Relaxed structures: P63mc AlN(0001)B on P63mc ZnO(0001)A

4 cells of AlN(0001)B on 4 of ZnO(0001)A, with [11-20] along [11-20]; the film is strained by +4.2% and +4.2% in the plane and −2.9% along its normal. The learned potential PET-MAD placed the film on the substrate, for up to three pairs of terminations. DFT then relaxed up to 6 Å on each side of the interface, with the rest of the substrate held and the rest of the film rigid, and the same atoms of each slab alone.

The interface (36 Al, 36 N, 36 O and 36 Zn atoms), relaxed in r2SCAN+rVV10:
144
Lattice="6.4641 0 0 -3.232 5.5981 0 0 0 57.6" pbc="T T F"
Zn -1.612 2.805 6.918
O 1.618 0.936 7.834
O 4.848 1.049 7.75
O -0.094 3.686 7.752
O 3.323 3.683 7.754
Zn 1.617 4.669 8.155
Zn 0.112 1.801 8.526
Zn 3.119 1.805 8.524
Zn -1.618 4.797 8.529
O 1.617 4.664 10.229
O -0.005 1.868 10.471
O 3.227 1.868 10.472
O -1.617 4.663 10.473
Zn 4.846 0.889 11.019
Zn 0.038 3.752 11.021
Zn 3.193 3.752 11.022
Zn 1.614 0.933 11.064
O 1.616 0.933 13.006
O 4.848 0.933 13.006
O 0 3.732 13.006
O 3.232 3.732 13.006
Zn 0 1.866 13.631
Zn 3.232 1.866 13.631
Zn -1.616 4.665 13.631
Zn 1.616 4.665 13.631
O 0 1.866 15.607
O 3.232 1.866 15.607
O -1.616 4.665 15.607
O 1.616 4.665 15.607
Zn 1.616 0.933 16.232
Zn 4.848 0.933 16.232
Zn 0 3.732 16.232
Zn 3.232 3.732 16.232
O 1.616 0.933 18.208
O 4.848 0.933 18.208
O 0 3.732 18.208
O 3.232 3.732 18.208
Zn 0 1.866 18.833
Zn 3.232 1.866 18.833
Zn -1.616 4.665 18.833
Zn 1.616 4.665 18.833
O 0 1.866 20.809
O 3.232 1.866 20.809
O -1.616 4.665 20.809
O 1.616 4.665 20.809
Zn 1.616 0.933 21.434
Zn 4.848 0.933 21.434
Zn 0 3.732 21.434
Zn 3.232 3.732 21.434
O 1.616 0.933 23.41
O 4.848 0.933 23.41
O 0 3.732 23.41
O 3.232 3.732 23.41
Zn 0 1.866 24.035
Zn 3.232 1.866 24.035
Zn -1.616 4.665 24.035
Zn 1.616 4.665 24.035
O -0.012 1.872 26.035
O 3.243 1.872 26.035
O -1.616 4.651 26.035
O 1.616 4.664 26.017
Zn 1.616 0.932 26.592
Zn 4.848 0.925 26.61
Zn 0.005 3.735 26.61
Zn 3.226 3.735 26.61
O 4.847 0.778 28.634
O 1.615 0.932 28.554
O 0.133 3.809 28.634
O 3.097 3.808 28.634
Al 1.615 4.664 29.235
Zn 0.024 1.851 29.278
Zn 3.205 1.85 29.278
Zn -1.617 4.694 29.278
N 1.615 4.664 31.122
N -0.001 1.865 31.253
N 3.232 1.865 31.253
N -1.617 4.664 31.253
Al 1.615 0.932 31.747
Al 4.848 0.939 31.728
Al -0.007 3.728 31.728
Al 3.237 3.728 31.728
N 4.847 0.923 33.635
N 0.008 3.737 33.634
N 3.223 3.737 33.634
N 1.616 0.933 33.651
Al 0.001 1.865 34.152
Al 3.23 1.865 34.152
Al -1.617 4.667 34.152
Al 1.616 4.665 34.167
N 0 1.866 36.061
N 3.232 1.866 36.061
N -1.616 4.665 36.061
N 1.616 4.665 36.061
Al 1.615 0.932 36.57
Al 4.848 0.932 36.57
Al -0.001 3.731 36.57
Al 3.231 3.731 36.57
N 1.615 0.933 38.476
N 4.847 0.933 38.476
N -0.001 3.732 38.476
N 3.231 3.732 38.476
Al -0.001 1.867 38.985
Al 3.231 1.867 38.985
Al -1.617 4.666 38.985
Al 1.615 4.666 38.985
N 0 1.866 40.89
N 3.232 1.866 40.89
N -1.616 4.665 40.89
N 1.616 4.665 40.89
Al 1.615 0.932 41.4
Al 4.848 0.932 41.4
Al -0.001 3.731 41.4
Al 3.231 3.731 41.4
N 1.615 0.933 43.305
N 4.847 0.933 43.305
N -0.001 3.732 43.305
N 3.231 3.732 43.305
Al -0.001 1.867 43.815
Al 3.231 1.867 43.815
Al -1.617 4.666 43.815
Al 1.615 4.666 43.815
N 0 1.866 45.72
N 3.232 1.866 45.72
N -1.616 4.665 45.72
N 1.616 4.665 45.72
Al 1.615 0.932 46.229
Al 4.848 0.932 46.229
Al -0.001 3.731 46.229
Al 3.231 3.731 46.229
N 1.616 0.932 48.095
N 4.848 0.919 48.15
N 0.012 3.737 48.15
N 3.221 3.737 48.15
Al 1.616 4.665 48.554
Al 0.047 1.837 48.684
Al 3.184 1.838 48.682
Al -1.616 4.72 48.684
N -0.105 1.924 50.531
N 3.329 1.922 50.531
N -1.618 4.545 50.533
N 1.614 4.663 50.552
Al 4.845 0.962 50.691
Al -0.029 3.715 50.69
Al 3.256 3.715 50.689

The strained slab of P63mc AlN(0001)B alone (36 Al and 36 N atoms), relaxed in r2SCAN+rVV10:
72
Lattice="6.4641 0 0 -3.232 5.5981 0 0 0 33.6" pbc="T T F"
Al 1.617 2.801 6.544
N 0.133 1.944 7.439
N 3.101 1.944 7.439
N 1.617 4.514 7.44
N -1.615 4.667 7.71
Al 4.849 0.935 7.811
Al 1.617 0.829 8.117
Al -0.091 3.786 8.117
Al 3.324 3.786 8.117
N 4.849 0.935 9.792
N 1.617 0.949 9.993
N 0.013 3.727 9.993
N 3.22 3.726 9.993
Al -0.002 1.866 10.454
Al 3.235 1.866 10.454
Al -1.615 4.667 10.455
Al 1.617 4.67 10.454
N 0.001 1.868 12.36
N 3.233 1.868 12.36
N -1.615 4.667 12.36
N 1.617 4.667 12.36
Al 1.616 0.934 12.87
Al 4.849 0.934 12.87
Al 0 3.733 12.87
Al 3.232 3.733 12.87
N 1.616 0.935 14.775
N 4.848 0.935 14.775
N 0 3.734 14.775
N 3.232 3.734 14.775
Al 0.001 1.868 15.284
Al 3.233 1.868 15.284
Al -1.615 4.668 15.284
Al 1.617 4.668 15.284
N 0.001 1.868 17.19
N 3.233 1.868 17.19
N -1.615 4.667 17.19
N 1.617 4.667 17.19
Al 1.616 0.934 17.699
Al 4.849 0.934 17.699
Al 0 3.733 17.699
Al 3.232 3.733 17.699
N 1.616 0.935 19.605
N 4.848 0.935 19.605
N 0 3.734 19.605
N 3.232 3.734 19.605
Al 0.001 1.868 20.114
Al 3.233 1.868 20.114
Al -1.615 4.668 20.114
Al 1.617 4.668 20.114
N 0.001 1.868 22.019
N 3.233 1.868 22.019
N -1.615 4.667 22.019
N 1.617 4.667 22.019
Al 1.616 0.934 22.529
Al 4.849 0.934 22.529
Al 0 3.733 22.529
Al 3.232 3.733 22.529
N 1.617 0.933 24.394
N 4.849 0.921 24.449
N 0.013 3.739 24.449
N 3.222 3.739 24.45
Al 1.617 4.667 24.854
Al 0.049 1.839 24.983
Al 3.185 1.84 24.981
Al -1.614 4.722 24.983
N -0.104 1.925 26.83
N 3.331 1.924 26.83
N -1.617 4.547 26.832
N 1.615 4.665 26.851
Al 4.846 0.964 26.991
Al -0.028 3.716 26.989
Al 3.257 3.716 26.989

The interface (36 Al, 36 N, 36 O and 36 Zn atoms), relaxed in r2SCAN+rVV10:
144
Lattice="6.4641 0 0 -3.232 5.5981 0 0 0 57.6" pbc="T T F"
O 1.612 0.902 6.593
O -0.032 3.749 6.599
O 3.259 3.75 6.597
Zn -1.618 4.667 7.102
Zn 0.236 2.005 7.175
Zn 2.99 2.005 7.171
Zn 1.613 4.393 7.165
O -0.012 1.861 9.115
O 3.242 1.861 9.111
O 1.615 4.678 9.108
O -1.617 4.666 9.151
Zn -0.019 3.743 9.749
Zn 3.249 3.742 9.749
Zn 1.615 0.912 9.75
Zn 4.846 0.931 9.754
O 1.616 0.933 11.72
O 4.848 0.933 11.72
O 0 3.732 11.72
O 3.232 3.732 11.72
Zn 0 1.866 12.346
Zn 3.232 1.866 12.346
Zn -1.616 4.665 12.346
Zn 1.616 4.665 12.346
O 0 1.866 14.321
O 3.232 1.866 14.321
O -1.616 4.665 14.321
O 1.616 4.665 14.321
Zn 1.616 0.933 14.947
Zn 4.848 0.933 14.947
Zn 0 3.732 14.947
Zn 3.232 3.732 14.947
O 1.616 0.933 16.922
O 4.848 0.933 16.922
O 0 3.732 16.922
O 3.232 3.732 16.922
Zn 0 1.866 17.547
Zn 3.232 1.866 17.547
Zn -1.616 4.665 17.547
Zn 1.616 4.665 17.547
O 0 1.866 19.523
O 3.232 1.866 19.523
O -1.616 4.665 19.523
O 1.616 4.665 19.523
Zn 1.616 0.933 20.148
Zn 4.848 0.933 20.148
Zn 0 3.732 20.148
Zn 3.232 3.732 20.148
O 1.616 0.933 22.124
O 4.848 0.933 22.124
O 0 3.732 22.124
O 3.232 3.732 22.124
Zn 0 1.866 22.749
Zn 3.232 1.866 22.749
Zn -1.616 4.665 22.749
Zn 1.616 4.665 22.749
O 3.233 1.866 24.733
O -1.615 4.665 24.733
O 1.616 4.665 24.733
O 0.001 1.866 24.753
Zn 1.627 0.927 25.325
Zn 4.838 0.927 25.324
Zn 0.001 3.744 25.325
Zn 3.233 3.732 25.329
O 1.623 0.93 27.332
O 4.841 0.93 27.332
O 0 3.742 27.332
O 3.232 3.733 27.305
Zn 0 1.867 27.757
Zn 3.232 1.883 27.973
Zn -1.629 4.659 27.973
Zn 1.629 4.659 27.973
O 0 1.867 30.024
N 3.233 1.872 30
N -1.619 4.665 30
N 1.62 4.665 30
Al 1.657 0.911 30.479
Al 4.808 0.911 30.479
Al 3.233 3.733 30.482
Al 0.001 3.78 30.479
N 1.605 0.941 32.374
N 4.86 0.941 32.374
N 0 3.721 32.373
N 3.233 3.734 32.393
Al 0.001 1.868 32.919
Al 3.233 1.875 32.896
Al -1.622 4.663 32.897
Al 1.623 4.663 32.896
N 0.001 1.868 34.81
N 3.233 1.865 34.801
N -1.613 4.668 34.801
N 1.615 4.668 34.801
Al 1.617 0.935 35.329
Al 4.849 0.935 35.329
Al 0.001 3.734 35.329
Al 3.233 3.734 35.329
N 1.616 0.935 37.235
N 4.848 0.935 37.235
N 0 3.734 37.235
N 3.232 3.734 37.235
Al 0.001 1.869 37.744
Al 3.233 1.869 37.744
Al -1.615 4.668 37.744
Al 1.617 4.668 37.744
N 0.001 1.868 39.649
N 3.233 1.868 39.649
N -1.615 4.668 39.649
N 1.617 4.668 39.649
Al 1.617 0.935 40.159
Al 4.849 0.935 40.159
Al 0.001 3.734 40.159
Al 3.233 3.734 40.159
N 1.616 0.935 42.064
N 4.848 0.935 42.064
N 0 3.734 42.064
N 3.232 3.734 42.064
Al 0.001 1.869 42.574
Al 3.233 1.869 42.574
Al -1.615 4.668 42.574
Al 1.617 4.668 42.574
N 0.001 1.868 44.479
N 3.233 1.868 44.479
N -1.615 4.668 44.479
N 1.617 4.668 44.479
Al 1.617 0.935 44.988
Al 4.849 0.935 44.988
Al 0.001 3.734 44.988
Al 3.233 3.734 44.988
N 1.6 0.947 46.891
N 4.87 0.942 46.891
N 0 3.707 46.892
N 3.233 3.733 46.899
Al 3.236 1.831 47.344
Al -1.583 4.686 47.344
Al 1.583 4.683 47.347
Al 0.001 1.865 47.586
N 3.233 1.923 49.221
N -1.663 4.641 49.223
N 1.661 4.637 49.226
Al 3.231 3.736 49.302
N 0.001 1.861 49.616
Al 1.832 0.816 49.965
Al 4.633 0.81 49.974
Al -0.004 3.982 49.98
N 3.233 0.003 51.013

The strained slab of P63mc AlN(0001)B alone (36 Al and 36 N atoms), relaxed in r2SCAN+rVV10:
72
Lattice="6.4641 0 0 -3.232 5.5981 0 0 0 34.56" pbc="T T F"
N 3.234 1.888 6.858
N -1.63 4.66 6.858
N 1.633 4.66 6.859
Al 3.234 3.736 7.219
Al 1.836 0.811 7.273
Al 4.631 0.811 7.273
Al 0.001 3.988 7.273
N 1.59 0.953 9.141
N 4.878 0.953 9.14
N 0.002 3.703 9.14
N 3.234 3.736 9.178
Al 3.234 1.905 9.623
Al -1.644 4.651 9.623
Al 1.648 4.651 9.622
Al 0.002 1.87 9.671
N 3.234 1.864 11.54
N -1.609 4.672 11.54
N 1.613 4.672 11.54
N 0.002 1.87 11.559
Al 1.618 0.937 12.057
Al 4.85 0.937 12.057
Al 0.002 3.736 12.057
Al 3.234 3.736 12.057
N 1.618 0.937 13.962
N 4.85 0.937 13.962
N 0.002 3.736 13.962
N 3.234 3.736 13.962
Al 0.002 1.871 14.472
Al 3.234 1.871 14.472
Al -1.614 4.67 14.472
Al 1.618 4.67 14.472
N 0.003 1.87 16.377
N 3.235 1.87 16.377
N -1.613 4.67 16.377
N 1.619 4.67 16.377
Al 1.618 0.937 16.886
Al 4.85 0.937 16.886
Al 0.002 3.736 16.886
Al 3.234 3.736 16.886
N 1.618 0.937 18.792
N 4.85 0.937 18.792
N 0.002 3.736 18.792
N 3.234 3.736 18.792
Al 0.002 1.871 19.301
Al 3.234 1.871 19.301
Al -1.614 4.67 19.301
Al 1.618 4.67 19.301
N 0.003 1.87 21.206
N 3.235 1.87 21.206
N -1.613 4.67 21.206
N 1.619 4.67 21.206
Al 1.618 0.937 21.716
Al 4.85 0.937 21.716
Al 0.002 3.736 21.716
Al 3.234 3.736 21.716
N 1.601 0.949 23.618
N 4.871 0.944 23.619
N 0.001 3.709 23.619
N 3.234 3.735 23.626
Al 3.237 1.833 24.071
Al -1.581 4.688 24.072
Al 1.584 4.685 24.074
Al 0.002 1.867 24.313
N 3.235 1.925 25.949
Al 3.232 3.738 26.029
N -1.662 4.643 25.95
N 1.662 4.639 25.954
N 0.002 1.863 26.344
Al 1.833 0.818 26.693
Al 4.635 0.812 26.701
Al -0.003 3.984 26.707
N 3.234 0.005 27.741
